Relaxed point defects in GeSi3H2Cl2 (Pm)

Each is one defect in a periodic cell, named by the atoms that it adds and removes. Nearby atoms may have rearranged, and its site needn't be the most stable one. Unless it was free, the lattice is the bulk crystal's, which may come from another functional.

One Ge vacancy (Cl12Ge5H12Si18, charge +2), loosely relaxed in r2SCAN+rVV10:
47
Lattice="-6.7433 3.9007 -6.3599 -6.7655 3.9007 6.337 6.7544 7.8014 0.0115" pbc="T T T"
Si -3.322 5.957 -4.644
Si -3.511 9.813 -4.604
H -7.163 4.536 -4.293
Si -1.363 9.444 -3.851
Si -4.018 3.906 -3.847
Si -7.869 5.773 -3.78
Si -1.103 5.85 -3.81
Si -4.52 7.804 -3.808
Cl -4.579 3.928 -1.923
Cl -1.116 9.837 -1.896
Cl -1.156 5.942 -1.76
Cl -4.412 7.778 -1.758
Cl -1.244 2.018 -1.66
Cl -7.762 5.72 -1.726
Cl 2.178 7.917 -1.739
Cl -7.841 9.655 -1.672
Cl -4.436 11.596 -1.653
H -6.777 11.655 0.14
H -9.968 5.817 0.244
H -10.022 9.774 0.211
H -0.021 3.887 0.282
H 3.251 5.861 0.27
H -6.714 7.752 0.295
H -3.415 5.788 0.444
H -0.045 7.876 0.398
H -3.287 9.711 0.427
H 0.025 11.663 0.411
H 3.307 9.779 0.454
Ge -6.681 11.69 1.671
Si -3.305 13.556 1.738
Ge -0.047 3.863 1.822
Ge -6.705 7.785 1.836
Si -3.388 5.817 1.937
Ge -0.047 7.806 1.942
Si -3.345 9.715 1.919
Si 3.372 9.748 1.945
Ge 0.029 11.666 1.958
Si -1.153 5.815 2.624
Si -7.855 5.857 2.627
Si -4.466 7.783 2.641
Si -4.466 11.679 2.555
Si -4.465 3.886 2.714
Si 2.223 7.833 2.653
Si -1.154 9.757 2.727
Cl -4.541 7.813 4.703
Cl -4.495 3.885 4.78
Cl -1.171 9.803 4.789

One Ge vacancy (Cl12Ge5H12Si18, charge -2), loosely relaxed in r2SCAN+rVV10:
47
Lattice="-6.7433 3.9007 -6.3599 -6.7655 3.9007 6.337 6.7544 7.8014 0.0115" pbc="T T T"
H -6.953 4.766 -4.816
Si -3.448 5.696 -4.351
Si -3.206 9.656 -4.307
Si -7.834 5.785 -4.167
Si -1.181 5.919 -3.783
Si -4.46 7.751 -3.753
Si -4.795 3.835 -3.715
Si -0.972 10.059 -3.565
Cl -7.655 5.586 -2.103
Cl -1.123 5.852 -1.688
Cl 2.306 7.662 -1.694
Cl -4.593 7.795 -1.659
Cl -7.908 9.721 -1.704
Cl -4.481 11.751 -1.673
Cl -1.06 1.939 -1.631
Cl -4.465 3.787 -1.58
Cl -1.113 9.605 -1.459
H -6.802 3.994 0.279
H 0.141 4.155 0.257
H -3.323 5.851 0.334
H 0.063 7.708 0.322
H -6.825 7.758 0.33
H 3.201 9.615 0.276
H -3.411 9.715 0.34
H -6.833 11.851 0.4
H -10.117 5.892 0.463
H -10.243 9.64 0.488
H 3.577 5.803 0.555
Ge -6.755 3.935 1.82
Ge 0.026 3.935 1.783
Si -3.379 5.821 1.823
Si -3.401 9.749 1.828
Si 3.373 9.656 1.753
Ge -6.811 7.818 1.877
Ge 0.042 7.786 1.861
Si -10.18 5.923 1.96
Ge -6.837 11.846 1.954
Si -4.459 3.824 2.479
Si -4.496 7.779 2.528
Si -1.148 9.754 2.512
Si -7.94 5.843 2.619
Si -1.151 5.848 2.573
Si 2.329 7.71 2.601
Si -4.508 11.704 2.553
Cl -4.424 3.824 4.568
Cl -4.462 7.743 4.613
Cl -1.134 9.745 4.6

One Ge vacancy (Cl12Ge5H12Si18, charge +1, atomic moments summing to 0.4 μB), loosely relaxed in r2SCAN+rVV10:
47
Lattice="-6.7433 3.9007 -6.3599 -6.7655 3.9007 6.337 6.7544 7.8014 0.0115" pbc="T T T"
Si -3.378 5.86 -4.595
Si -3.424 9.818 -4.587
H -7.23 4.531 -4.237
Si -4.409 3.857 -3.891
Si -1.233 9.526 -3.856
Si -7.889 5.818 -3.777
Si -1.161 5.834 -3.813
Si -4.448 7.794 -3.814
Cl -1.048 9.863 -1.872
Cl -4.613 3.905 -1.847
Cl -1.158 5.92 -1.756
Cl -4.403 7.811 -1.754
Cl -1.197 1.996 -1.662
Cl -7.819 5.797 -1.72
Cl 2.214 7.845 -1.734
Cl -7.851 9.673 -1.68
Cl -4.429 11.628 -1.669
H -6.728 11.664 0.168
H -0.007 3.898 0.283
H 3.317 5.91 0.286
H -6.704 7.753 0.299
H -10.102 9.781 0.256
H -3.267 13.586 0.302
H -3.442 1.994 0.415
H -3.414 5.788 0.432
H -0.027 7.846 0.372
H -3.27 9.687 0.405
H 0.041 11.665 0.399
Ge -6.663 11.651 1.702
Ge 0.006 3.879 1.824
Ge -6.718 7.784 1.841
Si -3.331 13.603 1.789
Si -3.39 1.966 1.906
Ge -6.732 3.885 1.933
Si -3.385 5.82 1.924
Ge -0.016 7.787 1.916
Si -3.329 9.707 1.896
Si -4.434 11.672 2.545
Si -1.146 5.813 2.612
Si -7.893 5.855 2.612
Si -4.468 7.788 2.625
Si 2.257 7.825 2.629
Si -4.477 3.891 2.695
Si -1.128 9.745 2.69
Cl -4.512 7.815 4.692
Cl -4.495 3.877 4.763
Cl -1.138 9.778 4.757

One Ge vacancy (Cl12Ge5H12Si18, charge -1, atomic moments summing to 0.5 μB), loosely relaxed in r2SCAN+rVV10:
47
Lattice="-6.7433 3.9007 -6.3599 -6.7655 3.9007 6.337 6.7544 7.8014 0.0115" pbc="T T T"
H -7.216 4.789 -4.938
Si -3.538 5.692 -4.371
Si -3.108 9.746 -4.328
Si -7.869 5.899 -4.196
Si -1.25 5.845 -3.776
Si -4.825 3.745 -3.672
Si -4.393 7.809 -3.746
Si -0.812 9.948 -3.606
Cl -7.68 5.553 -2.154
Cl -1.183 5.834 -1.691
Cl 2.305 7.62 -1.685
Cl -4.535 7.85 -1.663
Cl -7.897 9.711 -1.692
Cl -4.428 11.774 -1.67
Cl -1.12 1.949 -1.6
Cl -4.523 3.755 -1.58
Cl -0.957 9.636 -1.52
H 0.185 4.214 0.244
H -6.826 4.022 0.301
H -3.336 5.847 0.348
H -6.847 7.716 0.335
H 0.086 7.715 0.337
H -3.365 9.692 0.342
H 3.129 9.699 0.281
H -6.796 11.767 0.366
H 3.671 5.864 0.536
H -10.331 9.627 0.471
H -3.394 13.658 0.464
Ge -6.787 3.945 1.842
Ge 0.088 4.004 1.77
Si -3.373 5.833 1.838
Si -3.363 9.696 1.832
Si 3.33 9.755 1.753
Ge -6.819 7.786 1.881
Ge 0.082 7.787 1.878
Ge -6.799 11.717 1.914
Si -3.455 13.655 1.96
Si -4.499 3.885 2.53
Si -4.503 7.766 2.547
Si -1.119 9.741 2.545
Si -1.14 5.866 2.591
Si 2.378 7.769 2.612
Si -4.483 11.621 2.568
Si -7.972 5.841 2.658
Cl -4.453 3.859 4.611
Cl -4.46 7.754 4.626
Cl -1.117 9.739 4.625

One Si vacancy (Cl12Ge6H12Si17, charge +2), loosely relaxed in r2SCAN+rVV10:
47
Lattice="-6.7433 3.9007 -6.3599 -6.7655 3.9007 6.337 6.7544 7.8014 0.0115" pbc="T T T"
H 0.01 11.623 -5.958
Si -3.454 5.852 -4.5
Ge -6.738 3.912 -4.43
Si -3.382 9.792 -4.389
Cl -1.271 5.825 -3.826
Si -4.463 3.879 -3.682
Si -7.907 5.855 -3.685
Si -4.449 7.83 -3.673
Si -1.198 9.809 -3.586
Cl -1.149 2.011 -1.609
Cl -4.393 3.948 -1.63
Cl -7.879 5.823 -1.62
Cl -4.379 7.734 -1.617
Cl 2.22 7.783 -1.601
Cl -7.868 9.766 -1.594
Cl -4.51 11.696 -1.594
Cl -1.091 9.735 -1.543
H -6.832 7.839 0.283
H -6.851 11.692 0.326
H 0.027 3.904 0.399
H -6.711 3.988 0.357
H 0.011 7.739 0.368
H -10.049 9.75 0.363
H -3.464 9.765 0.403
H -3.385 13.614 0.429
H -3.37 5.831 0.472
H 3.461 5.868 0.484
H 3.348 9.765 0.476
Ge -6.668 7.574 1.792
Ge -6.669 11.95 1.834
Ge -6.726 3.905 1.896
Ge 0.007 3.889 1.942
Ge -0.003 7.795 1.909
Si -3.375 9.746 1.889
Si -3.415 13.63 1.918
Si -3.392 1.957 1.956
Si -3.367 5.824 1.964
Si -1.145 9.757 2.612
Si -4.484 3.901 2.707
Si -7.96 5.792 2.684
Si -1.128 5.862 2.699
Si -4.446 7.817 2.673
Si 2.243 7.828 2.698
Si -4.467 11.65 2.691
Cl -4.582 7.858 4.721
Cl -1.182 9.791 4.678
Cl -4.518 3.906 4.772

One Si vacancy (Cl12Ge6H12Si17, charge -2), loosely relaxed in r2SCAN+rVV10:
47
Lattice="-6.7433 3.9007 -6.3599 -6.7655 3.9007 6.337 6.7544 7.8014 0.0115" pbc="T T T"
H -0.196 11.486 -6.01
H -3.797 5.16 -5.026
Ge -6.334 3.788 -4.565
Si -3.309 9.763 -4.436
Si -7.772 5.634 -3.881
Si -3.389 5.84 -3.761
Si -1.041 9.837 -3.795
Si -1.051 5.85 -3.556
Si -4.496 7.911 -3.583
Cl -4.069 4.765 -2.127
Cl -1.282 1.957 -1.804
Cl -7.79 5.728 -1.772
Cl 2.306 7.839 -1.69
Cl -1.1 9.728 -1.69
Cl -7.955 9.774 -1.743
Cl -4.489 11.788 -1.732
Cl -0.756 5.877 -1.494
Cl -4.616 8.199 -1.521
H -3.387 5.846 0.335
H 0.014 7.823 0.308
H -6.875 8.025 0.346
H -0.005 11.626 0.303
H -3.338 1.979 0.359
H 0.208 3.918 0.368
H 3.366 5.778 0.436
H -3.389 9.786 0.397
H -6.824 11.534 0.354
H -3.497 13.449 0.366
Ge -6.799 3.932 1.836
Si -3.403 5.832 1.824
Si -10.412 6.074 1.795
Ge 0.002 7.792 1.849
Si -3.3 1.961 1.851
Ge 0.018 3.82 1.9
Ge -6.856 7.764 1.87
Si -3.424 9.772 1.886
Ge -6.764 11.682 1.893
Si -8.161 5.828 2.429
Si -4.5 3.867 2.535
Si -1.161 5.809 2.531
Si -4.536 7.778 2.525
Si 2.295 7.832 2.546
Si -4.45 11.798 2.545
Si -1.17 9.748 2.559
Cl -4.489 3.913 4.618
Cl -4.491 7.734 4.615
Cl -1.148 9.715 4.64

One Si vacancy (Cl12Ge6H12Si17, charge +1, atomic moments summing to 0.4 μB), loosely relaxed in r2SCAN+rVV10:
47
Lattice="-6.7433 3.9007 -6.3599 -6.7655 3.9007 6.337 6.7544 7.8014 0.0115" pbc="T T T"
H -0.025 11.671 -5.951
Si -3.51 5.782 -4.495
Si -3.354 9.761 -4.405
Ge -0.044 11.721 -4.41
Si -4.535 3.854 -3.69
Cl -1.475 5.527 -3.721
Si -7.906 5.889 -3.685
Si -4.439 7.81 -3.685
Si -1.154 9.775 -3.633
Cl -1.1 2.008 -1.611
Cl -4.438 3.942 -1.63
Cl -7.888 5.86 -1.614
Cl -4.395 7.735 -1.621
Cl 2.263 7.817 -1.606
Cl -7.865 9.786 -1.573
Cl -1.084 9.752 -1.572
Cl -4.482 11.715 -1.608
H -6.805 7.819 0.288
H -6.761 11.749 0.313
H -6.717 3.956 0.357
H -0.003 3.952 0.4
H 0.002 7.737 0.371
H -10.141 9.708 0.366
H -3.422 9.768 0.406
H -3.351 13.634 0.443
H -3.392 1.977 0.452
H -3.347 5.849 0.471
H 3.433 5.856 0.466
Ge -6.656 7.577 1.798
Ge -6.621 11.931 1.832
Si -3.387 1.958 1.942
Ge -6.731 3.887 1.896
Ge 0.002 3.925 1.945
Si -10.133 5.852 1.92
Ge 0.016 7.802 1.912
Si -3.368 9.793 1.893
Si -3.376 5.849 1.963
Si -1.146 9.748 2.631
Si -4.48 3.902 2.693
Si -7.931 5.798 2.675
Si -1.135 5.886 2.72
Si 2.277 7.805 2.684
Si -4.442 7.863 2.671
Si -4.448 11.717 2.669
Cl -4.569 7.861 4.724
Cl -1.168 9.791 4.697
Cl -4.517 3.901 4.76

One Si vacancy (Cl12Ge6H12Si17, charge -1, atomic moments summing to 0.4 μB), loosely relaxed in r2SCAN+rVV10:
47
Lattice="-6.7433 3.9007 -6.3599 -6.7655 3.9007 6.337 6.7544 7.8014 0.0115" pbc="T T T"
H 0.121 11.358 -6.062
H -3.814 5.207 -5.033
Ge -6.289 3.65 -4.551
Si -3.301 9.789 -4.443
Si -7.664 5.651 -3.893
Si -3.4 5.858 -3.754
Si -1.045 9.76 -3.78
Si -4.466 7.945 -3.558
Si -1.077 5.809 -3.527
Cl -4.117 4.759 -2.148
Cl -1.363 1.993 -1.798
Cl -7.722 5.686 -1.796
Cl -7.948 9.747 -1.752
Cl 2.255 7.855 -1.682
Cl -1.093 9.708 -1.689
Cl -4.463 11.801 -1.72
Cl -0.783 5.859 -1.473
Cl -4.598 8.21 -1.502
H 0.267 3.913 0.349
H -3.38 5.868 0.317
H 0.015 7.852 0.312
H -6.889 8.023 0.341
H -6.852 11.5 0.347
H -0.068 11.643 0.319
H -3.697 13.603 0.335
H -3.312 1.953 0.351
H 3.377 5.782 0.431
H -3.387 9.813 0.403
Si -3.249 1.953 1.842
Si -3.385 5.856 1.806
Si -3.786 13.85 1.81
Ge 0.076 3.852 1.88
Ge -6.856 7.772 1.865
Ge 0.013 7.808 1.852
Si -3.424 9.781 1.891
Ge -6.817 11.614 1.885
Ge -0.088 11.744 1.864
Si -8.201 5.889 2.444
Si -4.486 3.892 2.519
Si -1.143 5.817 2.527
Si -4.539 7.783 2.534
Si 2.307 7.852 2.561
Si -1.176 9.744 2.587
Si -4.533 11.755 2.568
Cl -4.473 3.927 4.598
Cl -4.486 7.732 4.616
Cl -1.162 9.724 4.663

One H vacancy (Cl12Ge6H11Si18, charge +1), relaxed in r2SCAN+rVV10:
47
Lattice="-6.7433 3.9007 -6.3599 -6.7655 3.9007 6.337 6.7544 7.8014 0.0115" pbc="T T T"
Si -3.513 9.753 -4.661
Si -3.37 5.846 -4.518
Si -1.186 9.674 -4.388
Ge -6.754 3.905 -4.146
Si -1.146 5.851 -3.765
Si -4.488 7.785 -3.804
Si -4.372 3.888 -3.676
Si -7.968 5.928 -3.632
Cl -0.804 10.294 -2.303
Cl -1.125 6.015 -1.704
Cl -4.424 7.847 -1.739
Cl 2.121 7.876 -1.661
Cl -7.868 9.702 -1.674
Cl -4.364 11.581 -1.669
Cl -1.163 1.943 -1.576
Cl -4.298 3.986 -1.615
Cl -7.892 6.02 -1.573
H -6.564 11.38 0.139
H 3.01 5.87 0.228
H -0.084 3.827 0.306
H -10.137 9.688 0.331
H -10.09 5.872 0.417
H -6.768 7.74 0.367
H -0.06 7.936 0.409
H -0.025 11.616 0.449
H -3.369 2.021 0.47
H -3.458 5.782 0.452
H -3.249 9.727 0.502
Ge -6.684 11.581 1.658
Ge -0.026 3.89 1.844
Si -3.417 5.824 1.943
Ge -6.762 7.774 1.908
Ge -0.035 7.813 1.948
Si -3.358 13.622 1.918
Si -3.365 9.727 1.992
Si 3.326 9.762 1.971
Ge -0.022 11.672 1.993
Si -1.176 5.835 2.616
Si 2.258 7.784 2.627
Si -4.495 11.696 2.614
Si -4.515 3.898 2.729
Si -7.905 5.837 2.689
Si -4.499 7.782 2.663
Si -1.162 9.74 2.785
Cl -4.529 7.768 4.735
Cl -4.523 3.881 4.801
Cl -1.111 9.749 4.862

One Cl vacancy (Cl11Ge6H12Si18, charge -1), relaxed in r2SCAN+rVV10:
47
Lattice="-6.7433 3.9007 -6.3599 -6.7655 3.9007 6.337 6.7544 7.8014 0.0115" pbc="T T T"
H -6.503 3.901 -5.939
Si -3.344 9.724 -4.471
Ge -6.531 3.894 -4.387
Si -3.477 5.659 -4.356
Si -7.858 5.802 -3.79
Si -1.209 5.844 -3.762
Si -4.435 7.741 -3.771
Si -1.1 9.793 -3.77
Si -4.472 3.901 -3.076
Cl -1.101 1.921 -1.683
Cl -1.115 5.843 -1.677
Cl -7.916 5.88 -1.707
Cl -4.487 7.828 -1.686
Cl 2.245 7.778 -1.671
Cl -1.131 9.747 -1.683
Cl -7.899 9.762 -1.714
Cl -4.488 11.715 -1.708
H -6.741 3.911 0.279
H 0.019 3.904 0.316
H -6.768 7.8 0.314
H -0.004 7.798 0.302
H -6.777 11.687 0.313
H -3.382 1.96 0.358
H -3.393 5.831 0.359
H 3.401 5.836 0.397
H -3.387 9.771 0.384
H -10.255 6.031 0.486
H -10.239 9.564 0.482
Si -3.359 1.946 1.849
Ge -6.773 3.929 1.823
Ge -0.001 7.804 1.844
Ge 0.018 3.886 1.86
Si -3.391 5.847 1.851
Ge -6.784 7.8 1.858
Si -3.4 9.784 1.876
Ge -6.779 11.687 1.858
Si -10.262 6.034 1.984
Si -4.493 3.891 2.569
Si -1.152 5.844 2.567
Si -7.983 5.855 2.572
Si -4.496 7.808 2.567
Si 2.283 7.79 2.572
Si -1.155 9.765 2.567
Si -4.489 11.762 2.581
Cl -4.494 3.901 4.641
Cl -4.48 7.79 4.647
Cl -1.124 9.767 4.646

One interstitial Ge atom (Cl12Ge7H12Si18, charge -2), loosely relaxed in r2SCAN+rVV10:
49
Lattice="-6.7433 3.9007 -6.3599 -6.7655 3.9007 6.337 6.7544 7.8014 0.0115" pbc="T T T"
H -6.636 3.933 -6.125
Ge -6.703 3.889 -4.585
Si -3.476 9.76 -4.481
Si -3.434 5.758 -4.365
Si -7.991 5.803 -3.896
Si -1.192 9.748 -3.927
Si -4.538 7.769 -3.782
Si -1.172 5.858 -3.721
Si -4.522 3.836 -3.532
Cl -8.038 5.828 -1.809
Cl 2.239 7.782 -1.773
Cl -1.194 9.815 -1.838
Cl -0.956 6.202 -1.683
Cl -4.532 7.881 -1.701
Cl -8.041 9.654 -1.738
Cl -4.522 11.574 -1.506
Ge -5.021 3.544 -1.098
H -5.336 5.103 -0.999
Cl -2.82 3.957 -0.311
H -6.811 11.63 0.196
H 0.024 3.915 0.279
H -10.128 5.916 0.376
H 3.144 5.989 0.401
H 0.077 7.871 0.443
H 3.084 9.215 0.445
H -3.753 6.376 0.519
H -6.63 7.827 0.493
H -3.4 9.464 0.504
H -10.108 9.677 0.478
Ge -0.146 11.616 1.36
Ge -6.801 11.66 1.734
Ge -0.08 3.889 1.813
Si 3.241 9.68 1.849
Si -10.151 5.893 1.869
Si -3.548 5.865 1.901
Ge -6.787 7.739 2.034
Ge -0.068 7.827 1.983
Si -3.398 9.667 1.982
Si -4.711 3.856 2.414
Si -7.893 5.662 2.543
Si -1.276 5.835 2.529
Si -4.506 11.69 2.473
Si -1.155 9.856 2.658
Si 2.209 7.772 2.775
Si -4.524 7.78 2.851
Cl -4.628 3.798 4.526
Cl -7.82 5.568 4.631
Cl -1.186 9.715 4.767
Cl -4.534 7.846 4.931

One interstitial Ge atom (Cl12Ge7H12Si18, charge -4), loosely relaxed in r2SCAN+rVV10:
49
Lattice="-6.7433 3.9007 -6.3599 -6.7655 3.9007 6.337 6.7544 7.8014 0.0115" pbc="T T T"
H -6.751 4.003 -6.148
Ge -6.752 3.986 -4.603
Si -3.457 9.938 -4.469
Si -3.509 5.941 -4.219
Si -4.458 3.816 -3.942
Si -7.941 5.921 -3.872
Si -1.178 9.84 -3.893
Si -1.195 5.821 -3.838
Si -4.455 8.008 -3.628
Cl -4.481 3.295 -1.891
Cl -8.129 5.766 -1.798
Cl -1.101 9.834 -1.802
Cl -1.175 1.939 -1.733
Cl -1.053 5.821 -1.735
Cl 2.145 7.679 -1.672
Cl -4.437 11.924 -1.668
Cl -4.283 8.385 -1.589
Cl -7.817 9.753 -1.273
Ge -4.959 5.58 -0.126
H -6.852 7.67 0.247
H 3.494 9.364 0.256
H -6.691 11.749 0.291
H -3.415 13.389 0.326
H 3.214 6.014 0.405
H -0.588 11.316 0.461
H 0.078 4.147 0.567
H -0.176 7.888 0.624
H -3.238 9.721 0.551
H -10.45 9.954 0.629
H -1.825 6.133 0.709
Si -3.157 5.92 1.449
Si -3.389 2.047 1.646
Si -4.523 4.094 1.849
Ge -6.806 7.69 1.782
Ge -6.83 11.711 1.823
Si -3.453 13.534 1.805
Ge -0.151 11.51 1.944
Si -3.515 9.617 2.014
Ge -0.017 4.052 2.117
Ge -0.077 7.804 2.174
Si -7.981 5.742 2.501
Si -4.502 7.561 2.451
Si 2.266 8.021 2.598
Si -4.558 11.623 2.572
Si -1.321 5.904 2.946
Si -1.348 9.7 2.871
Cl -4.437 3.977 4.174
Cl -4.579 7.578 4.596
Cl -1.327 9.715 4.968

One interstitial Ge atom (Cl12Ge7H12Si18, charge +1, atomic moments summing to 0.5 μB), loosely relaxed in r2SCAN+rVV10:
49
Lattice="-6.7433 3.9007 -6.3599 -6.7655 3.9007 6.337 6.7544 7.8014 0.0115" pbc="T T T"
H -6.817 4.009 -6.111
Ge -6.754 3.936 -4.558
Si -3.367 5.902 -4.479
Si -3.395 9.753 -4.417
Si -4.469 3.926 -3.846
Si -1.13 9.771 -3.814
Si -7.874 5.881 -3.736
Si -1.144 5.866 -3.75
Si -4.478 7.806 -3.677
Cl -4.491 3.892 -1.776
Cl 2.226 7.897 -1.776
Cl -7.809 5.81 -1.665
Cl -1.103 5.936 -1.685
Cl -1.043 9.762 -1.746
Cl -1.195 2.049 -1.582
Cl -4.484 7.778 -1.61
Cl -7.86 9.733 -1.582
Cl -4.247 11.494 -1.491
Ge -5.628 13.653 -0.806
H -6.828 11.655 0.219
H -9.88 5.881 0.32
H -6.771 7.747 0.328
H 0.006 3.98 0.366
H -3.225 9.649 0.412
H -10.113 9.915 0.373
H -3.356 5.812 0.461
H 3.204 5.921 0.462
H 0.087 7.951 0.548
H 0.056 11.612 0.537
H 3.206 9.754 0.562
Si -10.106 5.876 1.801
Ge -6.77 11.707 1.774
Ge 0.007 3.94 1.906
Ge -6.762 7.812 1.867
Si -3.378 9.742 1.891
Si -3.398 1.967 2.037
Si -3.369 5.884 1.951
Ge -6.766 3.924 2.067
Ge 0.004 7.838 2.09
Si -4.488 11.731 2.49
Si -4.506 7.822 2.635
Si -4.466 3.946 2.711
Si -7.925 5.907 2.685
Si -1.15 5.855 2.703
Si 2.299 7.792 2.749
Si -1.203 9.78 2.753
Cl -4.556 7.848 4.706
Cl -4.294 4.13 4.835
Cl -1.526 9.803 4.855

One interstitial Ge atom (Cl12Ge7H12Si18, charge -1, atomic moments summing to 0.6 μB), loosely relaxed in r2SCAN+rVV10:
49
Lattice="-6.7433 3.9007 -6.3599 -6.7655 3.9007 6.337 6.7544 7.8014 0.0115" pbc="T T T"
H 0.086 11.64 -6.1
Ge -0.007 11.643 -4.561
Si -3.471 9.738 -4.467
Si -3.457 5.734 -4.28
Si -7.999 5.768 -3.881
Si -1.209 9.701 -3.859
Si -4.546 7.764 -3.762
Si -1.177 5.823 -3.692
Si -4.615 3.826 -3.484
Cl -8.042 5.74 -1.787
Cl -1.2 9.728 -1.774
Cl 2.218 7.867 -1.743
Cl -4.533 7.978 -1.691
Cl -7.976 9.66 -1.695
Cl -0.927 6.08 -1.649
Cl -4.561 11.573 -1.474
Ge -5.19 3.954 -1.06
H -5.24 5.513 -0.941
Cl -2.982 3.829 -0.434
H -6.853 11.627 0.225
H -0.023 3.872 0.3
H 3.194 5.993 0.414
H -10.32 6.062 0.427
H 0.181 7.671 0.381
H -6.56 7.935 0.415
H -3.619 6.31 0.526
H 3.047 9.199 0.491
H -3.53 9.523 0.46
H -10.187 9.569 0.561
Ge -0.001 11.621 1.352
Ge -0.085 3.849 1.839
Ge -6.823 11.638 1.764
Si -10.199 5.894 1.906
Si -3.491 5.877 1.944
Ge -0.019 7.743 1.911
Ge -6.746 7.776 1.943
Si 3.233 9.633 1.899
Si -3.414 9.682 1.938
Si -7.879 5.715 2.386
Si -4.613 3.857 2.465
Si -1.127 9.781 2.464
Si -4.527 11.684 2.508
Si -1.238 5.806 2.58
Si 2.207 7.736 2.815
Si -4.509 7.789 2.837
Cl -7.717 5.528 4.46
Cl -4.581 3.831 4.562
Cl -1.077 9.762 4.564
Cl -4.536 7.871 4.909

One interstitial Si atom (Cl12Ge6H12Si19, charge +2), relaxed in r2SCAN+rVV10:
49
Lattice="-6.7433 3.9007 -6.3599 -6.7655 3.9007 6.337 6.7544 7.8014 0.0115" pbc="T T T"
H -0.206 11.725 -5.817
Si -3.453 5.955 -5.096
Si -3.358 9.809 -4.435
Si -4.341 3.907 -4.325
Ge -0.01 11.693 -4.277
Si -4.493 7.79 -4.003
Si -1.167 9.717 -3.581
Si -7.835 5.853 -3.467
Si -4.486 11.64 -3.5
Si -3.165 3.952 -2.308
Cl -1.674 5.546 -2.178
Cl -1.702 2.327 -2.066
Cl -4.401 7.457 -1.948
Cl 2.288 8.145 -1.821
Cl -1.17 9.537 -1.53
Cl -4.514 11.352 -1.457
Cl -7.652 5.814 -1.406
Cl -7.648 9.646 -1.407
Cl -4.196 3.98 -0.6
H -10.302 10.003 -0.226
H -3.477 13.349 -0.102
H -6.23 7.707 0.111
H -6.793 12.019 0.25
H -0.45 3.892 0.449
H -0.002 11.452 0.418
H 3.484 6.101 0.452
H -3.363 9.53 0.503
H -0.022 7.742 0.552
H -3.308 6.146 0.816
H 3.504 9.544 0.758
Si -3.423 13.55 1.359
Ge -6.612 7.786 1.595
Ge -6.763 11.799 1.775
Si -7.962 9.742 1.897
Ge -0.113 3.918 1.958
Si -7.943 5.855 2.047
Si -3.395 9.717 1.981
Ge 0.019 11.6 1.956
Ge -0.001 7.8 2.096
Si 3.411 9.687 2.241
Si -3.391 5.93 2.292
Si -4.485 11.737 2.466
Si -4.489 3.894 2.779
Si -1.199 9.738 2.786
Si -1.13 5.865 2.894
Si -4.575 7.883 2.854
Cl -4.712 3.864 4.846
Cl -5.033 8.171 4.846
Cl -1.268 9.837 4.845

One interstitial Si atom (Cl12Ge6H12Si19, charge -2), loosely relaxed in r2SCAN+rVV10:
49
Lattice="-6.7433 3.9007 -6.3599 -6.7655 3.9007 6.337 6.7544 7.8014 0.0115" pbc="T T T"
H 0.033 11.669 -6.046
Si -3.465 9.753 -4.467
Ge 0.036 11.67 -4.503
Si -3.422 5.757 -4.408
Si -8 5.796 -3.862
Si -1.158 5.85 -3.771
Si -4.533 7.755 -3.795
Si -1.205 9.735 -3.833
Si -4.501 3.834 -3.543
Cl -8.092 5.847 -1.777
Cl 2.264 7.765 -1.753
Cl -1.299 9.749 -1.754
Cl -0.942 6.134 -1.721
Cl -4.539 7.836 -1.711
Cl -7.997 9.673 -1.697
Cl -4.567 11.57 -1.516
Si -5.005 3.598 -1.214
H -5.408 5.063 -1.171
Cl -2.972 3.97 -0.447
H -6.802 11.745 0.226
H -0.047 3.914 0.297
H -10.086 5.89 0.392
H 3.198 5.974 0.411
H 0.057 7.821 0.421
H -10.115 9.698 0.436
H -6.589 7.777 0.458
H 3.061 9.284 0.456
H -3.412 9.485 0.491
H -3.67 6.358 0.558
Ge -0.091 11.631 1.33
Ge -0.089 3.88 1.836
Ge -6.789 11.685 1.765
Si -10.12 5.884 1.884
Si 3.234 9.683 1.878
Si -3.531 5.881 1.96
Ge -6.769 7.73 1.997
Ge -0.069 7.82 1.963
Si -3.383 9.684 1.97
Si -4.697 3.868 2.451
Si -4.491 11.696 2.494
Si -7.858 5.654 2.554
Si -1.259 5.837 2.572
Si -1.129 9.87 2.617
Si 2.199 7.764 2.765
Si -4.518 7.808 2.85
Cl -4.618 3.826 4.563
Cl -7.768 5.608 4.65
Cl -1.161 9.733 4.727
Cl -4.554 7.881 4.928

One interstitial Si atom (Cl12Ge6H12Si19, charge -4), loosely relaxed in r2SCAN+rVV10:
49
Lattice="-6.7433 3.9007 -6.3599 -6.7655 3.9007 6.337 6.7544 7.8014 0.0115" pbc="T T T"
H -6.445 3.802 -5.797
Si -3.486 5.722 -5.041
Si -3.298 9.777 -4.455
Ge -6.492 3.895 -4.248
Si -4.322 7.686 -4.017
Si -7.88 5.797 -3.793
Si -1.073 9.798 -3.674
Si -4.161 4.103 -3.401
Si -1.87 4.585 -2.782
Cl -4.2 7.557 -1.92
Cl -7.911 9.651 -1.9
Cl -8.046 5.802 -1.698
Cl -4.526 11.642 -1.678
Cl -11.125 7.677 -1.566
Cl -1.265 9.682 -1.589
Cl 2.166 7.658 -1.506
Cl -4.927 3.689 -1.311
Cl -1.353 1.499 -1.182
Cl -1.222 5.654 -1.053
H -6.227 7.289 -0.227
H -10.875 9.904 -0.035
H 0.071 3.597 0.281
H 0.051 8.015 0.333
H -3.666 5.587 0.389
H 3.52 5.99 0.421
H -6.419 12.176 0.428
H 3.228 9.789 0.463
H -3.289 10.053 0.473
H -6.891 4.232 0.693
H -3.346 13.607 0.674
Ge -6.78 7.577 1.199
Si -7.931 9.632 1.651
Ge 0.065 3.803 1.805
Si -3.467 5.82 1.844
Si -3.403 1.986 1.928
Ge -0.012 7.864 1.867
Si -3.369 9.842 1.949
Ge -6.694 11.743 1.899
Si -10.041 5.951 2.149
Ge -6.857 4.14 2.246
Si -1.16 5.792 2.34
Si -4.601 7.856 2.271
Si 2.292 7.799 2.586
Si -4.504 3.916 2.712
Si -1.131 9.821 2.67
Si -4.433 11.774 2.751
Si -7.873 6.248 3.042
Cl -4.842 7.861 4.377
Cl -1.195 9.558 4.754
